Relaxed point defects in Sr3CaO4 (Pm-3m)

Each is one defect in a periodic cell, named by the atoms that it adds and removes. Nearby atoms may have rearranged, and its site needn't be the most stable one. Unless it was free, the lattice is the bulk crystal's, which may come from another functional.

One interstitial H atom (Ca8HO32Sr24, charge +1), loosely relaxed in r2SCAN:
65
Lattice="10.1637 0 0 0 10.1637 0 0 0 10.1637" pbc="T T T"
O 2.604 0.024 0.022
Ca 10.057 0.009 0.011
Ca 5.101 5.101 0.004
Ca 10.126 5.099 0.003
Sr 2.547 7.589 0.007
Sr 7.64 7.589 0.001
O 0.012 7.659 0.002
H 3.19 0.541 0.557
O 2.534 2.49 2.491
Sr 5.064 2.513 2.516
O 7.616 2.53 2.53
Sr 10.158 2.538 2.538
O -0.001 5.079 2.53
O 5.073 5.074 2.522
Sr 7.614 5.074 2.545
O 2.536 7.622 2.541
Sr 5.082 7.625 2.54
O 7.621 7.624 2.537
Sr 10.155 7.616 2.545
O 5.044 10.152 2.456
O 10.153 10.159 2.529
Sr 2.54 5.082 2.553
Sr 7.614 10.162 2.561
Sr 2.496 10.124 2.713
Ca 5.102 0 5.102
Ca 10.126 0.001 5.102
O 5.072 2.518 5.075
Sr 7.613 2.545 5.074
O 10.162 2.527 5.079
Sr 2.538 2.553 5.084
O 2.537 5.076 5.075
Ca 5.088 5.072 5.074
O 7.616 5.073 5.074
Ca 10.147 5.081 5.082
O 0.003 7.639 5.084
Sr 2.542 7.599 5.096
O 5.079 7.636 5.078
Sr 7.622 7.604 5.082
O 2.537 10.16 5.128
O 7.617 10.158 5.078
Sr 2.549 0.009 7.591
Sr 7.642 -0.001 7.589
O 2.536 2.543 7.623
Sr 5.081 2.539 7.625
O 7.62 2.536 7.624
Sr 10.154 2.544 7.616
O 0.004 5.083 7.64
Sr 2.542 5.097 7.599
O 5.08 5.077 7.636
Sr 7.623 5.08 7.605
Sr 0.001 7.623 7.624
O 2.544 7.643 7.642
Sr 5.089 7.612 7.614
O 7.626 7.626 7.628
O 5.103 10.153 7.63
O 0.013 0.001 7.66
Sr 2.5 2.706 10.125
Ca 5.314 10.104 10.1
O 5.049 2.467 10.152
O 10.156 2.528 10.159
Sr 7.617 2.563 10.163
O 2.536 5.125 10.159
O 7.617 5.079 10.158
O 5.101 7.633 10.153
O 7.659 10.155 10.154

One interstitial H atom (Ca8HO32Sr24, charge -1), loosely relaxed in r2SCAN:
65
Lattice="10.1637 0 0 0 10.1637 0 0 0 10.1637" pbc="T T T"
Ca 0.011 0.008 0.007
Ca 5.08 0.002 0.001
Sr 2.54 2.543 0.004
Sr 7.633 2.539 0.009
Ca 5.077 5.072 0.007
Sr 2.544 7.615 0.009
Sr 7.625 7.622 0
O 10.053 5.195 2.181
Sr 2.541 0.008 2.541
Sr 7.632 0.013 2.536
O 2.604 2.481 2.477
Sr 5.077 2.542 2.541
O 7.629 2.549 2.546
O 5.088 5.08 2.508
Sr 7.627 5.086 2.505
O 2.535 7.619 2.546
Sr 5.072 7.615 2.537
O 7.612 7.636 2.54
Sr 10.161 7.622 2.504
O 0.003 10.16 2.507
O 5.09 10.156 2.521
Sr 0.02 2.6 2.598
Sr 2.484 5.064 2.595
H 1.082 4.004 3.999
Ca 5.075 0.009 5.07
O 5.089 2.511 5.078
Sr 7.625 2.507 5.082
Sr 2.483 2.601 5.06
Ca 5.12 5.074 5.073
O 7.683 5.074 5.073
O 0.009 7.564 5.074
Sr 2.577 7.624 5.083
Sr 7.61 7.636 5.072
O 5.119 7.677 5.078
Ca 0.01 10.126 5.072
O 7.57 10.129 5.078
O 2.574 10.16 5.078
O 10.053 2.182 5.193
O 2.898 5.196 5.19
Ca 10.057 5.188 5.19
Sr 2.546 0.012 7.613
Sr 7.624 0.003 7.62
O 2.535 2.549 7.616
Sr 5.072 2.538 7.612
O 7.613 2.543 7.632
Sr 10.162 2.505 7.622
O 0.009 5.074 7.563
Sr 2.578 5.086 7.619
Sr 7.61 5.076 7.636
Sr 0.009 7.635 7.637
O 2.541 7.635 7.632
Sr 5.082 7.622 7.62
O 7.628 7.62 7.617
O 5.086 10.162 7.642
O 5.119 5.08 7.676
O 0.003 10.128 7.675
Ca 0.013 5.072 10.125
O 7.565 5.08 10.127
O 0.003 7.681 10.127
O 0.003 2.512 10.157
O 5.09 2.523 10.155
O 2.571 5.081 10.155
O 5.085 7.642 10.16
O 2.56 10.157 10.155
O 7.603 10.162 10.159

One interstitial H atom (Ca8HO32Sr24, atomic moments summing to 0.4 μB), loosely relaxed in r2SCAN:
65
Lattice="10.1637 0 0 0 10.1637 0 0 0 10.1637" pbc="T T T"
O 7.649 0.015 0.015
Ca 10.002 0.045 0.046
Sr 2.554 2.582 0.005
Sr 7.631 2.595 0.002
O 10.157 2.57 0.01
O 2.555 5.085 0.005
Ca 5.101 5.07 0.008
O 7.658 5.101 0.005
Ca 10.158 5.087 0.007
O 10.146 7.53 0.008
Sr 2.531 7.581 0.003
Sr 7.651 7.583 0.005
O 5.102 7.721 0.001
H 3.029 0.17 0.169
O 2.527 2.548 2.549
Sr 5.071 2.505 2.504
O 7.622 2.538 2.539
Sr 0.008 7.623 2.547
O 2.549 7.636 2.536
Sr 5.088 7.64 2.549
O 7.631 7.622 2.539
Sr 2.553 0.004 2.582
Sr 7.632 0.001 2.596
O 10.158 0.009 2.571
Sr 0.003 2.555 2.555
O 0.006 5.087 2.557
Sr 2.55 5.084 2.556
O 5.085 5.089 2.565
Sr 7.62 5.078 2.556
O 5.15 10.147 2.767
O 2.56 0.004 5.085
Ca 5.1 0.008 5.069
O 7.659 0.004 5.102
Ca 10.157 0.005 5.088
O 0.006 2.555 5.087
Sr 2.55 2.555 5.086
O 5.084 2.561 5.09
Sr 7.62 2.554 5.079
Ca 0.002 5.084 5.086
O 2.55 5.085 5.086
Ca 5.087 5.078 5.078
O 7.632 5.085 5.086
O 0.008 7.602 5.085
Sr 2.548 7.615 5.084
O 5.087 7.61 5.096
Sr 7.628 7.617 5.083
O 10.146 0.007 7.528
Sr 2.53 0.002 7.581
Sr 7.65 0.005 7.583
Sr 0.009 2.545 7.624
O 2.549 2.536 7.638
Sr 5.089 2.548 7.641
O 7.631 2.539 7.624
O 0.007 5.084 7.6
Sr 2.547 5.083 7.616
O 5.087 5.095 7.611
Sr 7.628 5.083 7.617
Sr 0.012 7.63 7.631
O 2.553 7.627 7.627
Sr 5.09 7.615 7.615
O 7.632 7.628 7.629
O 5.103 -0.001 7.723
O 5.15 2.77 10.148
O 2.031 10.066 10.068
Ca 5.344 10.075 10.079
